Relaxed crystal structures

LiH2PO4 (Pna21), relaxed in r2SCAN+rVV10:
{"group": "Pna2_1", "cell": {"a": 6.175, "b": 7.549, "c": 6.823}, "sites": [["Li", "4a", 0.0123, 0.231, 0], ["H", "4a", -0.0295, 0.1036, 0.5622], ["H", "4a", 0.049, 0.6421, 0.881], ["P", "4a", 0.205, 0.573, 0.1715], ["O", "4a", 0.0646, 0.4113, 0.1917], ["O", "4a", 0.0636, 0.0026, 0.6022], ["O", "4a", 0.1227, 0.6972, 0.0002], ["O", "4a", 0.2307, 0.6896, 0.3479]]}

Li3CuV4O12 (C2), relaxed in r2SCAN+rVV10:
{"group": "C2", "cell": {"a": 9.924, "b": 9.273, "c": 5.548, "beta": 112.39}, "sites": [["Li", "2a", 0, 0, 0], ["Li", "2a", 0, 0.3238, 0], ["Li", "2b", 0, 0.9028, 0.5], ["Cu", "2b", 0, 0.2139, 0.5], ["V", "4c", 0.1932, 0.5221, 0.4898], ["V", "4c", 0.1914, 0.7045, 0.9892], ["O", "4c", 0.1255, 0.2075, 0.8775], ["O", "4c", 0.1249, 1.0276, 0.3952], ["O", "4c", 0.1289, 0.3605, 0.3732], ["O", "4c", 0.125, 0.8642, 0.8728], ["O", "4c", 0.1351, 0.5681, 0.7445], ["O", "4c", 0.133, 0.6564, 0.2424]]}

LiZn2InS4 (I-42m), relaxed in r2SCAN+rVV10:
{"group": "I-42m", "cell": {"a": 5.472, "c": 11.061}, "sites": [["Li", "2a", 0, 0, 0], ["Zn", "4d", 0, 0.5, 0.25], ["In", "2b", 0, 0, 0.5], ["S", "8i", 0.2428, 0.2428, 0.1314]]}

LiSmTe2 (R-3m), relaxed in r2SCAN+rVV10:
{"group": "R-3m", "cell": {"a": 4.39, "c": 21.134}, "sites": [["Li", "3a", 0, 0, 0], ["Sm", "3b", 0, 0, 0.5], ["Te", "6c", 0, 0, 0.2531]]}
